Relaxed structures: Fd-3m La2Hf2O7(110) on R-3c LaAlO3(10-14)

1 cell of La2Hf2O7(110) on 2 of LaAlO3(10-14), with [1-10] along [20-2-1]; the film is strained by −0.4% and −0.4% in the plane and +0.4% along its normal. The learned potential PET-MAD placed the film on the substrate, for up to three pairs of terminations. DFT then relaxed up to 6 Å on each side of the interface, with the rest of the substrate held and the rest of the film rigid, and the same atoms of each slab alone.

The strained slab of Fd-3m La2Hf2O7(110) alone (20 Hf, 20 La and 70 O atoms), relaxed in r2SCAN+rVV10:
110
Lattice="0 7.5583 0 -10.6992 0 0 0 0 33.6" pbc="T T F"
O -0.013 1.68 7.098
O -0.016 5.857 7.099
La -1.479 3.774 7.3
Hf -1.126 7.55 7.443
O -2.637 1.46 7.654
O -2.637 6.08 7.654
O -3.438 3.771 8.862
La -9.333 1.899 9.078
O -0.208 3.77 9.141
La -9.332 5.64 9.081
O -7.787 3.77 9.164
O -8.111 7.549 9.164
O -4.75 7.55 9.175
Hf -3.819 1.792 9.262
Hf -3.82 5.749 9.262
O -0.459 7.549 9.259
O -5.31 2.234 10.633
O -5.31 5.308 10.632
O -2.573 1.592 10.758
O -2.573 5.949 10.757
Hf -6.714 3.77 10.911
La -6.634 7.549 10.879
La -1.133 3.77 11.22
Hf -1.221 7.55 11.192
O -7.945 2.203 11.444
O -7.946 5.336 11.444
O -10.635 1.544 11.454
O -10.635 5.997 11.455
O -5.339 7.55 12.934
Hf -9.25 1.871 12.993
La -4.047 1.911 12.99
O -10.158 3.77 12.993
O -5.795 3.77 12.954
O -2.642 3.771 12.993
La -4.046 5.631 12.992
Hf -9.25 5.67 12.994
O -8.459 7.549 13.027
O -2.171 7.55 12.99
O -7.966 2.219 14.549
O -10.638 5.994 14.549
O -10.634 1.544 14.55
O -7.963 5.326 14.551
Hf -6.626 3.771 14.891
La -1.276 3.771 14.89
La -6.626 7.551 14.89
Hf -1.275 7.55 14.89
O -2.613 1.547 15.232
O -5.289 2.217 15.234
O -5.286 5.325 15.231
O -2.617 5.996 15.23
La -9.3 1.881 16.795
Hf -3.95 1.881 16.796
O -10.645 3.77 16.796
O -7.484 3.767 16.796
O -3.087 3.772 16.798
La -9.301 5.66 16.796
Hf -3.951 5.661 16.795
O -7.956 7.55 16.796
O -4.817 7.55 16.794
O -0.418 7.549 16.797
O -2.613 1.547 18.361
O -5.288 2.214 18.36
O -5.284 5.323 18.361
O -2.616 5.998 18.359
Hf -6.625 3.771 18.701
La -1.277 3.772 18.701
Hf -1.277 7.55 18.701
La -6.625 7.55 18.701
O -10.635 1.546 19.042
O -7.966 2.217 19.041
O -7.963 5.326 19.042
O -10.638 5.996 19.044
Hf -9.301 1.882 20.606
La -3.951 1.881 20.607
O -10.167 3.771 20.605
O -5.767 3.77 20.607
O -2.607 3.771 20.607
Hf -9.3 5.661 20.607
La -3.951 5.66 20.606
O -5.295 7.549 20.607
O -2.134 7.546 20.606
O -8.437 7.551 20.609
O -10.657 1.563 22.144
O -7.962 2.221 22.133
O -7.965 5.32 22.137
O -10.657 5.978 22.143
La -1.127 3.771 22.409
Hf -1.211 7.55 22.435
Hf -6.691 3.77 22.629
La -6.649 7.555 22.651
O -2.581 1.572 22.831
O -2.58 5.971 22.831
O -5.304 2.227 22.946
O -5.304 5.316 22.942
Hf -3.822 1.787 24.337
Hf -3.824 5.755 24.334
O -0.422 7.546 24.333
O -7.762 3.77 24.409
O -8.094 7.55 24.388
O -4.756 7.551 24.419
La -9.282 1.911 24.526
O -0.2 3.77 24.463
La -9.283 5.633 24.514
O -3.405 3.772 24.704
O -2.619 1.455 25.928
O -2.622 6.082 25.93
Hf -1.103 7.55 26.148
La -1.458 3.785 26.291
O -10.68 1.673 26.496
O -10.688 5.857 26.494

The interface (28 Al, 20 Hf, 48 La and 154 O atoms), relaxed in r2SCAN+rVV10:
250
Lattice="0 7.5583 0 -10.6992 0 0 0 0 53.76" pbc="T T F"
O -7.047 3.746 7.3
O -1.698 3.746 7.3
O -9.006 7.523 7.297
O -3.656 7.523 7.297
O -10.644 1.879 8.261
La -8.034 1.887 8.264
O -5.295 1.879 8.261
La -2.684 1.887 8.264
La -8.015 5.663 8.264
O -5.403 5.656 8.263
La -2.665 5.663 8.264
O -0.053 5.656 8.263
Al -5.57 3.759 8.385
Al -0.221 3.759 8.385
Al -10.479 7.539 8.384
Al -5.129 7.539 8.384
O -6.769 0.034 9.442
O -1.42 0.034 9.442
O -9.282 3.813 9.447
O -3.932 3.813 9.447
O -6.559 3.696 9.874
O -1.21 3.696 9.874
O -9.491 7.476 9.873
O -4.142 7.476 9.873
La -10.697 1.863 11.013
O -8.128 1.865 10.991
La -5.348 1.863 11.013
O -2.779 1.865 10.991
Al -8.01 3.753 10.997
Al -2.66 3.753 10.997
O -7.919 5.645 10.989
La -5.352 5.641 11.014
O -2.57 5.645 10.989
La -0.003 5.641 11.014
Al -8.039 7.532 10.996
Al -2.69 7.532 10.996
O -6.644 0.058 12.286
O -1.294 0.058 12.286
O -9.403 3.838 12.288
O -4.054 3.838 12.288
O -6.74 3.661 12.396
O -1.391 3.661 12.396
O -9.307 7.439 12.398
O -3.958 7.439 12.398
O -10.549 1.861 13.671
La -8.024 1.861 13.671
O -5.199 1.861 13.671
La -2.675 1.861 13.671
Al -5.35 3.75 13.671
Al 0 3.75 13.671
La -8.024 5.64 13.671
O -5.5 5.64 13.671
La -2.675 5.64 13.671
O -0.15 5.64 13.671
Al -5.35 7.53 13.671
Al 0 7.53 13.671
O -6.762 3.647 14.931
O -1.413 3.647 14.931
O -9.287 7.427 14.931
O -3.937 7.427 14.931
O -6.612 0.081 15.081
O -1.262 0.081 15.081
O -9.437 3.861 15.081
O -4.087 3.861 15.081
O -8.175 1.868 16.341
La -5.35 1.868 16.341
O -2.825 1.868 16.341
La 0 1.868 16.341
Al -8.024 3.758 16.341
Al -2.675 3.758 16.341
O -7.874 5.647 16.341
La -5.35 5.647 16.341
O -2.524 5.647 16.341
La 0 5.647 16.341
Al -8.024 7.537 16.341
Al -2.675 7.537 16.341
O -6.612 3.655 17.601
O -1.262 3.655 17.601
O -9.437 7.434 17.601
O -4.087 7.434 17.601
O -6.762 0.089 17.751
O -1.413 0.089 17.751
O -9.287 3.868 17.751
O -3.937 3.868 17.751
O -10.549 1.875 19.011
La -8.024 1.875 19.011
O -5.199 1.875 19.011
La -2.675 1.875 19.011
Al -5.35 3.765 19.011
Al 0 3.765 19.011
La -8.024 5.654 19.011
O -5.5 5.654 19.011
La -2.675 5.654 19.011
O -0.15 5.654 19.011
Al -5.35 7.544 19.011
Al 0 7.544 19.011
O -6.754 0.07 20.272
O -1.4 0.084 20.279
O -9.306 3.855 20.294
O -3.947 3.85 20.273
O -6.632 3.686 20.43
O -1.278 3.67 20.426
O -9.426 7.459 20.442
O -4.063 7.46 20.412
La -5.359 1.873 21.626
La -5.382 5.649 21.626
La -10.676 1.869 21.685
O -8.129 1.869 21.683
O -2.767 1.872 21.719
Al -8.067 3.761 21.737
Al -2.687 3.763 21.684
La -10.685 5.649 21.691
O -7.942 5.648 21.696
O -2.547 5.645 21.694
Al -8.007 7.542 21.724
Al -2.63 7.538 21.691
O -6.518 0.026 22.756
O -1.164 0.033 22.806
O -9.543 3.797 22.832
O -4.135 3.831 22.774
O -3.84 7.466 23.238
O -6.85 3.705 23.327
O -1.483 3.712 23.343
O -9.225 7.496 23.387
Al -5.444 7.533 24.13
Al -5.182 3.755 24.161
O -5.239 1.863 24.256
Al -10.527 3.761 24.322
O -5.37 5.632 24.298
Al -0.226 7.536 24.322
O -10.697 1.857 24.47
La -2.709 1.852 24.474
La -2.705 5.631 24.482
O -0.087 5.647 24.451
La -8.057 1.878 24.671
La -8.029 5.642 24.67
O -6.677 0.011 25.373
O -1.73 7.54 25.381
O -9.13 3.779 25.46
O -3.928 3.77 25.492
O -7.485 1.812 27.041
O -7.491 5.782 27.053
La -5.763 3.81 27.35
Hf -6.261 0.023 27.372
O -4.795 1.469 27.688
O -4.79 6.134 27.678
O -3.93 3.805 28.908
O -10.03 0.025 29.149
La -8.819 1.961 29.064
La -8.816 5.649 29.077
O -7.043 0.024 29.216
O -2.657 0.027 29.188
O -10.394 3.804 29.177
O -7.219 3.8 29.181
Hf -3.584 1.814 29.302
Hf -3.581 5.797 29.302
O -2.124 2.255 30.673
O -2.123 5.355 30.671
O -4.861 1.616 30.757
O -4.861 5.995 30.753
La -0.762 0.026 30.904
Hf -0.726 3.804 30.938
Hf -6.248 0.025 31.144
La -6.317 3.802 31.231
O -7.507 1.584 31.453
O -10.187 2.242 31.451
O -10.186 5.366 31.452
O -7.507 6.024 31.453
O -2.099 0.027 32.942
O -9.682 0.025 33.024
O -5.305 0.023 32.977
Hf -8.881 1.904 32.999
La -3.397 1.944 33.003
O -7.984 3.804 33.007
O -4.791 3.806 33.007
O -1.647 3.804 32.966
Hf -8.881 5.704 33.001
La -3.407 5.677 33.008
O -7.503 1.578 34.554
O -10.171 2.253 34.552
O -10.174 5.361 34.554
O -7.499 6.028 34.553
Hf -6.162 0.026 34.894
La -0.811 0.027 34.894
La -6.162 3.806 34.893
Hf -0.811 3.805 34.894
O -4.824 1.581 35.235
O -2.149 2.252 35.237
O -2.152 5.36 35.235
O -4.821 6.031 35.234
O -10.181 0.026 36.8
O -7.02 0.025 36.8
O -2.621 0.026 36.798
La -8.837 1.915 36.799
Hf -3.488 1.916 36.8
O -10.653 3.802 36.799
O -7.492 3.804 36.8
O -4.35 3.806 36.802
La -8.836 5.694 36.8
Hf -3.487 5.696 36.799
O -4.824 1.581 38.365
O -2.149 2.249 38.363
O -2.153 5.358 38.365
O -4.821 6.032 38.363
Hf -6.161 0.026 38.705
La -0.812 0.026 38.704
La -6.161 3.806 38.705
Hf -0.813 3.805 38.705
O -7.501 1.581 39.045
O -10.171 2.252 39.044
O -10.174 5.36 39.046
O -7.499 6.031 39.048
O -9.7 0.027 40.612
O -5.303 0.023 40.61
O -2.143 0.025 40.611
Hf -8.836 1.917 40.609
La -3.486 1.915 40.61
O -7.97 3.805 40.608
O -4.831 3.805 40.61
O -1.67 3.805 40.611
Hf -8.837 5.695 40.61
La -3.487 5.694 40.61
O -7.48 1.598 42.147
O -10.175 2.256 42.137
O -10.171 5.355 42.14
O -7.48 6.013 42.147
Hf -6.226 0.027 42.439
La -6.311 3.805 42.413
Hf -0.747 3.805 42.633
La -0.789 0.031 42.655
O -4.856 1.607 42.835
O -4.857 6.005 42.835
O -2.134 2.261 42.95
O -2.134 5.35 42.946
O -7.016 0.022 44.337
Hf -3.616 1.821 44.341
Hf -3.614 5.79 44.337
O -10.043 0.026 44.391
O -2.681 0.027 44.423
O -10.375 3.804 44.413
La -8.855 1.945 44.529
O -7.237 3.804 44.467
La -8.853 5.667 44.518
O -4.032 3.806 44.708
O -4.818 1.489 45.931
O -4.816 6.116 45.934
Hf -6.335 0.026 46.151
La -5.98 3.819 46.295
O -7.457 1.708 46.5
O -7.448 5.891 46.498

The interface (28 Al, 20 Hf, 48 La and 154 O atoms), relaxed in r2SCAN+rVV10:
250
Lattice="0 7.5583 0 -10.6992 0 0 0 0 53.76" pbc="T T F"
O -9.023 3.75 7.324
O -3.673 3.75 7.324
O -7.03 7.53 7.327
O -1.681 7.53 7.327
O -10.662 1.844 8.298
La -8.033 1.843 8.274
O -5.313 1.844 8.298
La -2.683 1.843 8.274
La -8.016 5.625 8.274
O -5.384 5.625 8.296
La -2.667 5.625 8.274
O -0.035 5.625 8.296
Al -10.488 3.741 8.415
Al -5.138 3.741 8.415
Al -5.562 7.52 8.416
Al -0.212 7.52 8.416
O -6.793 3.704 9.425
O -1.443 3.704 9.425
O -9.258 7.483 9.43
O -3.909 7.483 9.43
O -6.54 0.001 9.926
O -1.19 0.001 9.926
O -9.511 3.781 9.924
O -4.161 3.781 9.924
La -10.692 1.851 11.029
O -8.101 1.855 11.002
La -5.343 1.851 11.029
O -2.752 1.855 11.002
Al -8.023 3.744 11.007
Al -2.673 3.744 11.007
O -7.946 5.633 11.003
La -5.358 5.63 11.029
O -2.597 5.633 11.003
La -0.008 5.63 11.029
Al -8.027 7.523 11.009
Al -2.677 7.523 11.009
O -6.571 3.674 12.221
O -1.222 3.674 12.221
O -9.477 7.453 12.223
O -4.128 7.453 12.223
O -6.819 0.045 12.489
O -1.47 0.045 12.489
O -9.23 3.824 12.49
O -3.88 3.824 12.49
O -10.549 1.861 13.683
La -8.024 1.861 13.683
O -5.199 1.861 13.683
La -2.675 1.861 13.683
Al -5.35 3.75 13.683
Al 0 3.75 13.683
La -8.024 5.64 13.683
O -5.5 5.64 13.683
La -2.675 5.64 13.683
O -0.15 5.64 13.683
Al -5.35 7.53 13.683
Al 0 7.53 13.683
O -6.762 3.647 14.943
O -1.413 3.647 14.943
O -9.287 7.427 14.943
O -3.937 7.427 14.943
O -6.612 0.081 15.093
O -1.262 0.081 15.093
O -9.437 3.861 15.093
O -4.087 3.861 15.093
O -8.175 1.868 16.353
La -5.35 1.868 16.353
O -2.825 1.868 16.353
La 0 1.868 16.353
Al -8.024 3.758 16.353
Al -2.675 3.758 16.353
O -7.874 5.647 16.353
La -5.35 5.647 16.353
O -2.524 5.647 16.353
La 0 5.647 16.353
Al -8.024 7.537 16.353
Al -2.675 7.537 16.353
O -6.612 3.655 17.613
O -1.262 3.655 17.613
O -9.437 7.434 17.613
O -4.087 7.434 17.613
O -6.762 0.089 17.763
O -1.413 0.089 17.763
O -9.287 3.868 17.763
O -3.937 3.868 17.763
O -10.549 1.875 19.023
La -8.024 1.875 19.023
O -5.199 1.875 19.023
La -2.675 1.875 19.023
Al -5.35 3.765 19.023
Al 0 3.765 19.023
La -8.024 5.654 19.023
O -5.5 5.654 19.023
La -2.675 5.654 19.023
O -0.15 5.654 19.023
Al -5.35 7.544 19.023
Al 0 7.544 19.023
O -6.831 3.697 20.199
O -1.475 3.686 20.22
O -9.235 7.465 20.231
O -3.872 7.475 20.206
O -6.566 0.055 20.513
O -1.207 0.068 20.521
O -9.502 3.844 20.537
O -4.13 3.837 20.495
La -5.354 1.892 21.615
La -5.383 5.662 21.619
La -10.668 1.89 21.714
O -8.119 1.879 21.692
O -2.738 1.881 21.736
Al -2.645 3.776 21.709
La -10.686 5.671 21.719
O -7.96 5.667 21.713
O -2.576 5.668 21.716
Al -2.675 7.549 21.695
Al -8.061 7.551 21.748
Al -8.047 3.771 21.754
O -6.516 3.725 22.703
O -4.169 7.512 22.744
O -1.154 3.738 22.809
O -9.568 7.523 22.819
O -3.815 3.823 23.279
O -6.888 0.044 23.366
O -1.511 0.022 23.396
O -9.193 3.807 23.447
Al -5.236 0.001 24.129
Al -5.484 3.779 24.088
O -5.252 1.921 24.223
O -5.355 5.645 24.209
Al -0.205 3.776 24.337
Al -10.516 7.555 24.343
La -2.703 1.884 24.463
O -0.029 1.895 24.485
La -2.706 5.681 24.497
O -0.098 5.666 24.483
La -7.941 1.847 24.753
La -7.926 5.709 24.752
O -6.689 3.757 25.422
O -1.755 3.765 25.413
O -9.126 7.546 25.482
O -4.065 7.531 25.458
O -6.67 1.431 26.909
O -6.715 6.059 26.92
La -5.095 3.681 27.262
Hf -5.28 7.493 27.256
O -3.913 1.583 27.623
O -3.915 5.839 27.592
La -7.899 1.812 29.079
O -9.411 3.714 29.102
O -6.408 3.713 29.067
La -7.891 5.622 29.075
O -1.88 7.493 29.125
O -3.352 3.713 29.18
O -9.133 7.493 29.167
O -5.902 7.497 29.18
Hf -2.748 1.764 29.285
Hf -2.754 5.664 29.267
O -1.194 2.183 30.541
O -1.196 5.24 30.52
O -3.933 1.51 30.807
O -3.935 5.921 30.793
La -10.638 7.487 30.826
Hf -10.497 3.715 30.852
La -5.334 3.715 31.109
Hf -5.327 7.494 31.133
O -6.611 1.498 31.366
O -9.283 2.143 31.387
O -9.288 5.286 31.392
O -6.612 5.932 31.367
Hf -7.97 1.821 32.937
O -7.056 3.714 32.932
O -3.896 3.716 32.947
O -0.737 3.716 32.895
Hf -7.97 5.607 32.94
O -1.2 7.494 32.889
La -2.501 1.854 32.972
La -2.513 5.587 32.976
O -8.753 7.493 32.978
O -4.374 7.489 32.961
O -6.595 1.488 34.497
O -9.263 2.162 34.495
O -9.266 5.27 34.498
O -6.591 5.937 34.496
Hf -10.602 3.714 34.838
La -5.254 3.715 34.837
La -10.603 7.495 34.837
Hf -5.255 7.494 34.837
O -3.916 1.49 35.178
O -1.241 2.161 35.181
O -1.244 5.269 35.178
O -3.913 5.94 35.177
La -7.929 1.824 36.742
Hf -2.58 1.825 36.743
O -9.745 3.711 36.742
O -6.584 3.713 36.743
O -3.442 3.716 36.745
La -7.928 5.604 36.743
Hf -2.579 5.605 36.742
O -9.273 7.493 36.743
O -6.112 7.493 36.743
O -1.713 7.493 36.741
O -3.917 1.491 38.308
O -1.242 2.158 38.307
O -1.245 5.267 38.308
O -3.913 5.941 38.306
Hf -10.604 3.715 38.648
La -5.253 3.716 38.648
La -10.604 7.494 38.647
Hf -5.253 7.494 38.648
O -6.593 1.49 38.989
O -9.263 2.161 38.987
O -9.266 5.27 38.989
O -6.591 5.94 38.991
Hf -7.928 1.826 40.553
La -2.579 1.825 40.553
O -7.062 3.714 40.551
O -3.923 3.714 40.553
O -0.762 3.714 40.554
Hf -7.929 5.604 40.554
La -2.579 5.603 40.553
O -8.792 7.495 40.556
O -4.395 7.49 40.553
O -1.235 7.493 40.554
O -6.572 1.507 42.09
O -9.267 2.165 42.08
O -9.264 5.264 42.084
O -6.572 5.922 42.09
La -5.403 3.714 42.356
Hf -5.318 7.494 42.382
Hf -10.538 3.714 42.576
La -10.581 7.499 42.598
O -3.949 1.516 42.778
O -3.949 5.915 42.778
O -1.226 2.171 42.893
O -1.226 5.259 42.889
Hf -2.708 1.731 44.284
Hf -2.706 5.699 44.28
O -9.135 7.494 44.334
O -6.108 7.49 44.28
O -9.467 3.713 44.356
O -6.329 3.713 44.41
O -1.773 7.495 44.366
La -7.947 1.854 44.472
La -7.946 5.576 44.461
O -3.124 3.715 44.651
O -3.91 1.399 45.875
O -3.908 6.025 45.877
Hf -5.427 7.494 46.095
La -5.072 3.728 46.238
O -6.549 1.617 46.443
O -6.541 5.8 46.441
